Relaxed structures from a DFT study of AlMe2Cl adsorbed on W(110), with half a layer of O in threefold hollows (2×1)

They can include metastable forms and reference structures, such as a clean host or a free molecule. Learned potentials proposed many of the starting structures, and made any amorphous part.

A slab (AlC2ClH6O8W64), relaxed in r2SCAN+rVV10 with the first 32 atoms held:
82
Lattice="10.9511 0 0 -3.6504 10.3248 0 0 0 29" pbc="T T F"
W 0.913 1.291 5
W 3.65 1.291 5
W 6.388 1.291 5
W 9.126 1.291 5
W 0 3.872 5
W 2.738 3.872 5
W 5.476 3.872 5
W 8.213 3.872 5
W -0.913 6.453 5
W 1.825 6.453 5
W 4.563 6.453 5
W 7.301 6.453 5
W -1.825 9.034 5
W 0.913 9.034 5
W 3.65 9.034 5
W 6.388 9.034 5
W 0 0 7.235
W 2.738 0 7.235
W 5.476 0 7.235
W 8.213 0 7.235
W -0.913 2.581 7.235
W 1.825 2.581 7.235
W 4.563 2.581 7.235
W 7.301 2.581 7.235
W -1.825 5.162 7.235
W 0.913 5.162 7.235
W 3.65 5.162 7.235
W 6.388 5.162 7.235
W -2.738 7.744 7.235
W 0 7.744 7.235
W 2.738 7.744 7.235
W 5.476 7.744 7.235
W 0.904 1.301 9.495
W 3.633 1.307 9.457
W 6.378 1.3 9.495
W 9.107 1.302 9.451
W -0.009 3.881 9.498
W 2.719 3.882 9.463
W 5.467 3.882 9.495
W 8.198 3.884 9.455
W -0.932 6.473 9.507
W 1.807 6.463 9.452
W 4.552 6.456 9.501
W 7.28 6.469 9.473
W -1.832 9.043 9.509
W 0.897 9.045 9.459
W 3.65 9.038 9.497
W 6.377 9.039 9.476
W 10.854 0.115 11.638
W 3.529 5.255 11.649
W 5.378 0.087 11.654
W 1.84 2.557 11.719
W 7.319 2.559 11.709
W 4.462 2.661 11.658
W 9.941 2.662 11.665
W 0.93 5.135 11.715
W 6.395 5.126 11.697
W 9.017 5.249 11.661
W 0.024 7.721 11.71
W 2.647 7.825 11.658
W 8.131 7.785 11.741
W -0.894 10.295 11.709
W 4.57 10.312 11.706
W 5.498 7.757 11.758
O 1.345 0.906 12.85
O 6.814 0.917 12.849
O 5.896 3.476 12.844
O 0.414 3.487 12.859
O -0.482 6.063 12.856
O -1.337 8.67 12.878
O 4.049 8.678 12.863
O 5.013 5.997 12.995
Cl 6.848 8.075 14.032
H 7.609 4.824 14.807
Al 5.444 6.238 14.772
H 3.563 7.897 15.298
C 6.743 4.969 15.46
H 6.298 3.983 15.618
H 3.098 6.251 15.722
C 3.929 6.966 15.735
H 7.123 5.32 16.425
H 4.164 7.156 16.786

A slab (AlC2ClH6O8W64), relaxed in r2SCAN+rVV10 with the first 32 atoms held:
82
Lattice="10.9511 0 0 -3.6504 10.3248 0 0 0 29" pbc="T T F"
W 0.913 1.291 5
W 3.65 1.291 5
W 6.388 1.291 5
W 9.126 1.291 5
W 0 3.872 5
W 2.738 3.872 5
W 5.476 3.872 5
W 8.213 3.872 5
W -0.913 6.453 5
W 1.825 6.453 5
W 4.563 6.453 5
W 7.301 6.453 5
W -1.825 9.034 5
W 0.913 9.034 5
W 3.65 9.034 5
W 6.388 9.034 5
W 0 0 7.235
W 2.738 0 7.235
W 5.476 0 7.235
W 8.213 0 7.235
W -0.913 2.581 7.235
W 1.825 2.581 7.235
W 4.563 2.581 7.235
W 7.301 2.581 7.235
W -1.825 5.162 7.235
W 0.913 5.162 7.235
W 3.65 5.162 7.235
W 6.388 5.162 7.235
W -2.738 7.744 7.235
W 0 7.744 7.235
W 2.738 7.744 7.235
W 5.476 7.744 7.235
W 0.904 1.301 9.496
W 3.635 1.303 9.455
W 6.379 1.299 9.498
W 9.107 1.301 9.462
W -0.011 3.875 9.501
W 2.717 3.888 9.473
W 5.456 3.892 9.507
W 8.195 3.882 9.453
W -0.913 6.457 9.497
W 1.814 6.458 9.475
W 4.557 6.462 9.508
W 7.285 6.463 9.459
W -1.835 9.043 9.495
W 0.894 9.046 9.451
W 3.642 9.045 9.495
W 6.371 9.051 9.457
W 9.917 2.673 11.649
W 2.641 7.858 11.638
W 5.378 0.081 11.665
W 10.85 0.08 11.658
W 1.831 2.546 11.698
W 7.318 2.554 11.715
W 4.454 2.667 11.661
W 6.412 5.139 11.71
W 3.568 5.204 11.741
W 9.036 5.245 11.658
W 0.007 7.731 11.706
W 5.494 7.714 11.709
W 8.115 7.831 11.654
W -0.895 10.303 11.709
W 4.578 10.3 11.719
W 0.935 5.178 11.757
O 1.333 0.895 12.845
O 4.082 8.649 12.85
O -1.399 8.66 12.849
O 6.802 0.906 12.859
O 5.905 3.481 12.856
O -0.515 6.097 12.862
O 5.052 6.09 12.878
O 0.447 3.419 12.994
Cl 2.289 5.491 14.031
H 3.004 2.246 14.837
Al 0.856 3.675 14.773
H -0.863 5.474 15.384
C 2.128 2.389 15.478
H 9.394 3.866 15.53
H 1.674 1.405 15.62
C -0.65 4.454 15.712
H 2.494 2.727 16.453
H -0.495 4.473 16.794

A slab (AlC2ClH6O8W64), relaxed in r2SCAN+rVV10 with the first 32 atoms held:
82
Lattice="10.9511 0 0 -3.6504 10.3248 0 0 0 29" pbc="T T F"
W 0.913 1.291 5
W 3.65 1.291 5
W 6.388 1.291 5
W 9.126 1.291 5
W 0 3.872 5
W 2.738 3.872 5
W 5.476 3.872 5
W 8.213 3.872 5
W -0.913 6.453 5
W 1.825 6.453 5
W 4.563 6.453 5
W 7.301 6.453 5
W -1.825 9.034 5
W 0.913 9.034 5
W 3.65 9.034 5
W 6.388 9.034 5
W 0 0 7.235
W 2.738 0 7.235
W 5.476 0 7.235
W 8.213 0 7.235
W -0.913 2.581 7.235
W 1.825 2.581 7.235
W 4.563 2.581 7.235
W 7.301 2.581 7.235
W -1.825 5.162 7.235
W 0.913 5.162 7.235
W 3.65 5.162 7.235
W 6.388 5.162 7.235
W -2.738 7.744 7.235
W 0 7.744 7.235
W 2.738 7.744 7.235
W 5.476 7.744 7.235
W 2.722 3.88 9.447
W 1.811 6.462 9.444
W 0.896 9.055 9.441
W 0.903 1.306 9.497
W 3.63 1.304 9.465
W 6.377 1.303 9.497
W 9.116 1.303 9.468
W -0.016 3.888 9.511
W 5.469 3.876 9.498
W 8.203 3.889 9.481
W -0.934 6.464 9.51
W 4.555 6.452 9.479
W 7.289 6.463 9.474
W 3.646 9.043 9.485
W 6.374 9.046 9.464
W -1.842 9.05 9.517
W 3.54 5.26 11.642
W 0.034 7.746 11.646
W 2.645 7.846 11.636
W 5.359 0.083 11.666
W 10.832 0.068 11.704
W 1.833 2.537 11.71
W 7.311 2.558 11.719
W 9.935 2.645 11.678
W 4.457 2.662 11.668
W 0.952 5.128 11.693
W 6.371 5.13 11.705
W 8.985 5.232 11.747
W 5.472 7.725 11.707
W 8.105 7.839 11.689
W -0.916 10.291 11.712
W 4.532 10.321 11.687
O 4.043 8.666 12.847
O 1.404 0.925 12.889
O 6.788 0.909 12.856
O 0.437 3.484 12.851
O 5.889 3.48 12.858
O 4.983 6.039 12.865
O -0.281 6.109 12.983
O -1.273 8.453 13.091
C 6.933 8.697 13.504
H 6.774 9.795 13.712
H 5.992 8.28 13.897
Al -1.018 7.09 14.296
H 7.674 8.412 14.251
Cl 8.242 5.631 14.418
H 0.735 8.145 15.775
C -0.178 7.571 15.956
H 0.088 6.689 16.543
H -0.833 8.191 16.573

A slab (AlC2ClH6O8W64), relaxed in r2SCAN+rVV10 with the first 32 atoms held:
82
Lattice="10.9511 0 0 -3.6504 10.3248 0 0 0 29" pbc="T T F"
W 0.913 1.291 5
W 3.65 1.291 5
W 6.388 1.291 5
W 9.126 1.291 5
W 0 3.872 5
W 2.738 3.872 5
W 5.476 3.872 5
W 8.213 3.872 5
W -0.913 6.453 5
W 1.825 6.453 5
W 4.563 6.453 5
W 7.301 6.453 5
W -1.825 9.034 5
W 0.913 9.034 5
W 3.65 9.034 5
W 6.388 9.034 5
W 0 0 7.235
W 2.738 0 7.235
W 5.476 0 7.235
W 8.213 0 7.235
W -0.913 2.581 7.235
W 1.825 2.581 7.235
W 4.563 2.581 7.235
W 7.301 2.581 7.235
W -1.825 5.162 7.235
W 0.913 5.162 7.235
W 3.65 5.162 7.235
W 6.388 5.162 7.235
W -2.738 7.744 7.235
W 0 7.744 7.235
W 2.738 7.744 7.235
W 5.476 7.744 7.235
W 6.373 9.053 9.441
W 0.899 1.293 9.486
W 3.635 1.303 9.474
W 6.37 1.305 9.505
W 9.107 1.301 9.453
W -0.005 3.877 9.493
W 2.725 3.879 9.482
W 5.459 3.889 9.521
W 8.19 3.886 9.458
W -0.925 6.462 9.492
W 1.814 6.464 9.466
W 4.553 6.459 9.505
W 7.284 6.467 9.453
W -1.833 9.044 9.496
W 0.896 9.047 9.458
W 3.64 9.042 9.502
W 5.498 7.744 11.639
W 2.616 7.81 11.643
W 5.389 0.082 11.674
W 10.858 0.108 11.653
W 1.824 2.571 11.73
W 4.462 2.635 11.723
W 7.309 2.561 11.707
W 9.936 2.668 11.655
W 0.888 5.145 11.702
W 3.503 5.217 11.716
W 6.396 5.158 11.727
W 8.999 5.253 11.651
W 0.013 7.722 11.709
W 8.112 7.844 11.661
W -0.9 10.305 11.715
W 4.573 10.3 11.709
O -0.507 6.074 12.845
O 1.336 0.873 12.877
O 6.841 0.905 12.869
O 0.376 3.506 12.856
O 5.992 3.517 12.878
O -1.406 8.649 12.853
O 5.036 6.144 13.013
O 4.161 8.563 13.01
C 3.311 3.358 13.535
H 2.344 2.997 13.923
H 3.325 4.414 13.88
H 4.067 2.846 14.146
Al 4.532 7.344 14.348
H 6.86 8.13 15.04
Cl 2.627 6.731 15.096
C 5.951 7.82 15.563
H 6.217 6.981 16.211
H 5.651 8.646 16.214

A slab (AlC2ClH6O8W64), relaxed in r2SCAN+rVV10 with the first 32 atoms held:
82
Lattice="10.9511 0 0 -3.6504 10.3248 0 0 0 29" pbc="T T F"
W 0.913 1.291 5
W 3.65 1.291 5
W 6.388 1.291 5
W 9.126 1.291 5
W 0 3.872 5
W 2.738 3.872 5
W 5.476 3.872 5
W 8.213 3.872 5
W -0.913 6.453 5
W 1.825 6.453 5
W 4.563 6.453 5
W 7.301 6.453 5
W -1.825 9.034 5
W 0.913 9.034 5
W 3.65 9.034 5
W 6.388 9.034 5
W 0 0 7.235
W 2.738 0 7.235
W 5.476 0 7.235
W 8.213 0 7.235
W -0.913 2.581 7.235
W 1.825 2.581 7.235
W 4.563 2.581 7.235
W 7.301 2.581 7.235
W -1.825 5.162 7.235
W 0.913 5.162 7.235
W 3.65 5.162 7.235
W 6.388 5.162 7.235
W -2.738 7.744 7.235
W 0 7.744 7.235
W 2.738 7.744 7.235
W 5.476 7.744 7.235
W 2.724 3.886 9.443
W 0.911 1.292 9.494
W 3.642 1.289 9.476
W 6.386 1.297 9.501
W 9.112 1.306 9.455
W -0.013 3.885 9.499
W 5.469 3.878 9.497
W 8.197 3.892 9.455
W -0.924 6.464 9.498
W 1.807 6.464 9.46
W 4.556 6.46 9.498
W 7.283 6.462 9.461
W -1.84 9.041 9.502
W 0.891 9.049 9.477
W 6.374 9.041 9.456
W 3.636 9.05 9.502
W 10.848 0.092 11.646
W 1.846 2.584 11.646
W 9.914 2.669 11.632
W 5.353 0.026 11.749
W 7.308 2.544 11.696
W 4.458 2.693 11.655
W 0.93 5.139 11.713
W 6.411 5.142 11.712
W 3.556 5.234 11.668
W 9.039 5.248 11.665
W -0.006 7.713 11.716
W 5.492 7.713 11.712
W 2.631 7.818 11.662
W 8.12 7.849 11.663
W 4.578 10.294 11.702
W 2.765 0.019 11.788
O 4.07 8.644 12.85
O 6.881 0.922 12.864
O 5.916 3.49 12.853
O -0.465 6.062 12.864
O 4.981 6.064 12.855
O -1.404 8.61 12.889
O 1.303 0.951 13.017
O 0.503 3.409 13.005
C 4.273 0.373 13.698
H 3.285 0.093 14.085
H 4.504 1.357 14.115
H 1.298 9.962 14.162
Al 0.762 2.152 14.332
Cl 9.74 1.586 14.915
H 2.973 3.067 15.213
C 2.096 2.587 15.655
H 2.442 1.705 16.2
H 1.685 3.279 16.395

The free adsorbate (AlC2ClH6), relaxed in r2SCAN+rVV10:
10
AlC2ClH6
Al 0.289 0.428 -0.303
C 1.264 -1.196 0.104
H 2.171 -0.972 0.673
H 1.597 -1.691 -0.812
H 0.678 -1.915 0.679
C -1.542 0.814 0.198
H -2.235 0.311 -0.485
H -1.771 1.88 0.159
H -1.777 0.447 1.2
Cl 1.326 1.893 -1.414

A slab (AlC2ClH6O8W64), relaxed in rev-vdW-DF2 with the first 32 atoms held:
82
Lattice="10.9873 0 0 -3.6624 10.3589 0 0 0 29.0957" pbc="T T F"
W 0.916 1.295 5.017
W 3.662 1.295 5.017
W 6.409 1.295 5.017
W 9.156 1.295 5.017
W 0 3.885 5.017
W 2.747 3.885 5.017
W 5.494 3.885 5.017
W 8.24 3.885 5.017
W -0.916 6.474 5.017
W 1.831 6.474 5.017
W 4.578 6.474 5.017
W 7.325 6.474 5.017
W -1.831 9.064 5.017
W 0.916 9.064 5.017
W 3.662 9.064 5.017
W 6.409 9.064 5.017
W 0 0 7.259
W 2.747 0 7.259
W 5.494 0 7.259
W 8.24 0 7.259
W -0.916 2.59 7.259
W 1.831 2.59 7.259
W 4.578 2.59 7.259
W 7.325 2.59 7.259
W -1.831 5.179 7.259
W 0.916 5.179 7.259
W 3.662 5.179 7.259
W 6.409 5.179 7.259
W -2.747 7.77 7.259
W 0 7.77 7.259
W 2.747 7.77 7.259
W 5.494 7.77 7.259
W 0.905 1.304 9.524
W 3.643 1.308 9.48
W 6.4 1.306 9.524
W 9.138 1.313 9.485
W -0.009 3.894 9.524
W 2.73 3.898 9.485
W 5.483 3.894 9.527
W 8.221 3.897 9.49
W -0.926 6.478 9.53
W 1.81 6.492 9.5
W 4.557 6.495 9.536
W 7.306 6.486 9.481
W -1.832 9.068 9.526
W 0.904 9.07 9.504
W 3.655 9.073 9.537
W 6.393 9.076 9.487
W 5.393 0.122 11.675
W 10.884 0.094 11.691
W 1.843 2.573 11.741
W 4.476 2.679 11.702
W 9.965 2.675 11.695
W 0.915 5.149 11.73
W 6.421 5.156 11.747
W 3.549 5.272 11.701
W 9.03 5.277 11.688
W 5.513 7.749 11.742
W 8.144 7.856 11.693
W -0.913 10.349 11.738
W 4.591 10.333 11.74
W 7.334 2.569 11.751
W 0.012 7.784 11.788
W 2.661 7.817 11.773
O 1.346 0.923 12.894
O 6.845 0.912 12.895
O 0.423 3.492 12.89
O 5.913 3.502 12.904
O 5.013 6.085 12.902
O -1.434 8.709 12.906
O 4.157 8.703 12.92
O -0.467 6.024 13.04
Cl 1.388 8.108 14.06
Al -0.05 6.271 14.84
H 2.127 4.865 14.901
H -1.78 8.086 15.427
C 1.241 4.989 15.544
H 8.522 6.465 15.638
H 0.792 3.991 15.672
C -1.555 7.071 15.785
H 1.596 5.327 16.531
H -1.37 7.122 16.869

A slab (AlC2ClH6O8W64), relaxed in vdW-DF2 with the first 32 atoms held:
82
Lattice="11.2424 0 0 -3.7475 10.5994 0 0 0 29.7714" pbc="T T F"
W 0.937 1.325 5.133
W 3.747 1.325 5.133
W 6.558 1.325 5.133
W 9.369 1.325 5.133
W 0 3.975 5.133
W 2.811 3.975 5.133
W 5.622 3.975 5.133
W 8.431 3.975 5.133
W -0.937 6.625 5.133
W 1.873 6.625 5.133
W 4.684 6.625 5.133
W 7.495 6.625 5.133
W -1.874 9.274 5.133
W 0.937 9.274 5.133
W 3.747 9.274 5.133
W 6.558 9.274 5.133
W 0 0 7.428
W 2.811 0 7.428
W 5.622 0 7.428
W 8.431 0 7.428
W -0.937 2.65 7.428
W 1.873 2.65 7.428
W 4.684 2.65 7.428
W 7.495 2.65 7.428
W -1.874 5.299 7.428
W 0.937 5.299 7.428
W 3.747 5.299 7.428
W 6.558 5.299 7.428
W -2.811 7.95 7.428
W 0 7.95 7.428
W 2.811 7.95 7.428
W 5.622 7.95 7.428
W 0.928 1.334 9.749
W 3.727 1.338 9.701
W 6.551 1.337 9.748
W 9.35 1.343 9.706
W -0.007 3.985 9.75
W 2.794 3.988 9.706
W 8.413 3.989 9.714
W 1.852 6.642 9.721
W 7.475 6.636 9.704
W 0.925 9.281 9.724
W 6.542 9.287 9.71
W 5.613 3.984 9.752
W -0.943 6.63 9.761
W 4.665 6.646 9.761
W -1.872 9.278 9.751
W 3.742 9.283 9.763
W 5.509 0.125 11.947
W 11.127 0.096 11.965
W 1.905 2.622 12.018
W 7.525 2.619 12.029
W 4.572 2.736 11.976
W 10.188 2.733 11.968
W 0.952 5.26 12.007
W 6.588 5.265 12.026
W 3.619 5.395 11.971
W 9.227 5.396 11.967
W 5.661 7.919 12.021
W 2.711 8 12.042
W 8.322 8.032 11.966
W -0.913 10.578 12.015
W 4.718 10.563 12.02
W 0.036 7.954 12.059
O 1.384 0.931 13.17
O 7.007 0.921 13.172
O 0.438 3.559 13.165
O 6.05 3.57 13.182
O 5.132 6.215 13.178
O -1.458 8.896 13.176
O 4.246 8.894 13.193
O -0.474 6.152 13.338
Cl 1.406 8.208 14.552
Al -0.139 6.4 15.183
H 1.959 4.878 15.399
H -1.976 8.16 15.659
H 8.657 6.526 15.93
H 0.529 4.058 16.02
C 1.032 5.028 15.96
C -1.713 7.178 16.06
H 1.311 5.319 16.979
H -1.555 7.285 17.137

A slab (AlC2ClH6O8W64), relaxed in rev-vdW-DF2 with the first 32 atoms held:
82
Lattice="10.9873 0 0 -3.6624 10.3589 0 0 0 29.0957" pbc="T T F"
W 0.916 1.295 5.017
W 3.662 1.295 5.017
W 6.409 1.295 5.017
W 9.156 1.295 5.017
W 0 3.885 5.017
W 2.747 3.885 5.017
W 5.494 3.885 5.017
W 8.24 3.885 5.017
W -0.916 6.474 5.017
W 1.831 6.474 5.017
W 4.578 6.474 5.017
W 7.325 6.474 5.017
W -1.831 9.064 5.017
W 0.916 9.064 5.017
W 3.662 9.064 5.017
W 6.409 9.064 5.017
W 0 0 7.259
W 2.747 0 7.259
W 5.494 0 7.259
W 8.24 0 7.259
W -0.916 2.59 7.259
W 1.831 2.59 7.259
W 4.578 2.59 7.259
W 7.325 2.59 7.259
W -1.831 5.179 7.259
W 0.916 5.179 7.259
W 3.662 5.179 7.259
W 6.409 5.179 7.259
W -2.747 7.77 7.259
W 0 7.77 7.259
W 2.747 7.77 7.259
W 5.494 7.77 7.259
W 0.903 1.297 9.515
W 3.646 1.308 9.502
W 6.39 1.31 9.535
W 9.136 1.308 9.482
W -0.005 3.889 9.522
W 2.734 3.892 9.51
W 5.477 3.901 9.55
W 8.216 3.9 9.486
W -0.928 6.484 9.522
W 1.819 6.486 9.493
W 4.566 6.478 9.533
W 7.306 6.49 9.483
W -1.839 9.074 9.525
W 0.899 9.078 9.487
W 3.651 9.071 9.53
W 6.393 9.085 9.469
W 5.403 0.088 11.712
W 10.889 0.115 11.689
W 7.328 2.573 11.739
W 9.963 2.685 11.691
W 0.886 5.163 11.734
W 3.51 5.241 11.747
W 9.025 5.277 11.69
W 0.009 7.75 11.741
W 2.624 7.843 11.682
W 5.511 7.773 11.671
W 8.134 7.878 11.697
W -0.908 10.342 11.748
W 4.583 10.336 11.741
W 1.825 2.583 11.765
W 4.475 2.645 11.759
W 6.411 5.18 11.761
O 1.34 0.879 12.921
O 6.867 0.911 12.914
O 0.377 3.519 12.902
O 6.011 3.533 12.922
O -0.506 6.096 12.891
O -1.407 8.679 12.898
O 5.056 6.166 13.053
O 4.175 8.598 13.054
C 3.317 3.358 13.579
H 3.333 4.422 13.925
H 2.345 2.993 13.973
H 4.081 2.837 14.188
Al 4.55 7.371 14.409
Cl 2.63 6.744 15.141
H 6.881 8.172 15.107
C 5.971 7.848 15.635
H 6.244 6.996 16.277
H 5.659 8.67 16.297

A slab (AlC2ClH6O8W64), relaxed in vdW-DF2 with the first 32 atoms held:
82
Lattice="11.2424 0 0 -3.7475 10.5994 0 0 0 29.7714" pbc="T T F"
W 0.937 1.325 5.133
W 3.747 1.325 5.133
W 6.558 1.325 5.133
W 9.369 1.325 5.133
W 0 3.975 5.133
W 2.811 3.975 5.133
W 5.622 3.975 5.133
W 8.431 3.975 5.133
W -0.937 6.625 5.133
W 1.873 6.625 5.133
W 4.684 6.625 5.133
W 7.495 6.625 5.133
W -1.874 9.274 5.133
W 0.937 9.274 5.133
W 3.747 9.274 5.133
W 6.558 9.274 5.133
W 0 0 7.428
W 2.811 0 7.428
W 5.622 0 7.428
W 8.431 0 7.428
W -0.937 2.65 7.428
W 1.873 2.65 7.428
W 4.684 2.65 7.428
W 7.495 2.65 7.428
W -1.874 5.299 7.428
W 0.937 5.299 7.428
W 3.747 5.299 7.428
W 6.558 5.299 7.428
W -2.811 7.95 7.428
W 0 7.95 7.428
W 2.811 7.95 7.428
W 5.622 7.95 7.428
W 0.927 1.328 9.749
W 3.735 1.341 9.731
W 9.348 1.338 9.711
W 2.808 3.971 9.738
W 8.411 3.991 9.711
W -0.944 6.63 9.748
W 1.854 6.638 9.701
W 4.676 6.63 9.747
W 7.48 6.643 9.701
W -1.878 9.281 9.744
W 0.919 9.289 9.702
W 6.54 9.292 9.691
W 6.538 1.352 9.763
W 0.002 3.975 9.752
W 5.624 3.991 9.768
W 3.736 9.287 9.752
W 3.618 5.42 11.942
W 2.683 8.043 11.941
W 5.658 7.956 11.949
W 5.518 0.082 11.973
W 11.125 0.098 11.969
W 7.506 2.63 12.027
W 10.19 2.742 11.97
W 0.963 5.258 12.015
W 6.581 5.284 12.044
W 9.238 5.389 11.964
W 0.034 7.907 12.012
W 8.312 8.05 11.966
W -0.92 10.55 12.014
W 4.697 10.566 12.025
W 1.921 2.621 12.07
W 4.548 2.682 12.112
O 1.35 0.855 13.191
O 7.023 0.925 13.197
O 0.418 3.576 13.18
O 6.142 3.623 13.225
O -0.494 6.213 13.159
O -1.428 8.851 13.17
O 5.147 6.275 13.335
O 4.268 8.73 13.378
C 3.488 2.914 14.162
H 2.457 2.71 14.472
H 4.095 2.131 14.635
H 3.755 3.882 14.587
Al 4.63 7.462 14.728
Cl 2.731 6.749 15.478
H 6.939 8.329 15.468
C 6.055 7.932 15.974
H 6.37 7.059 16.553
H 5.715 8.688 16.687
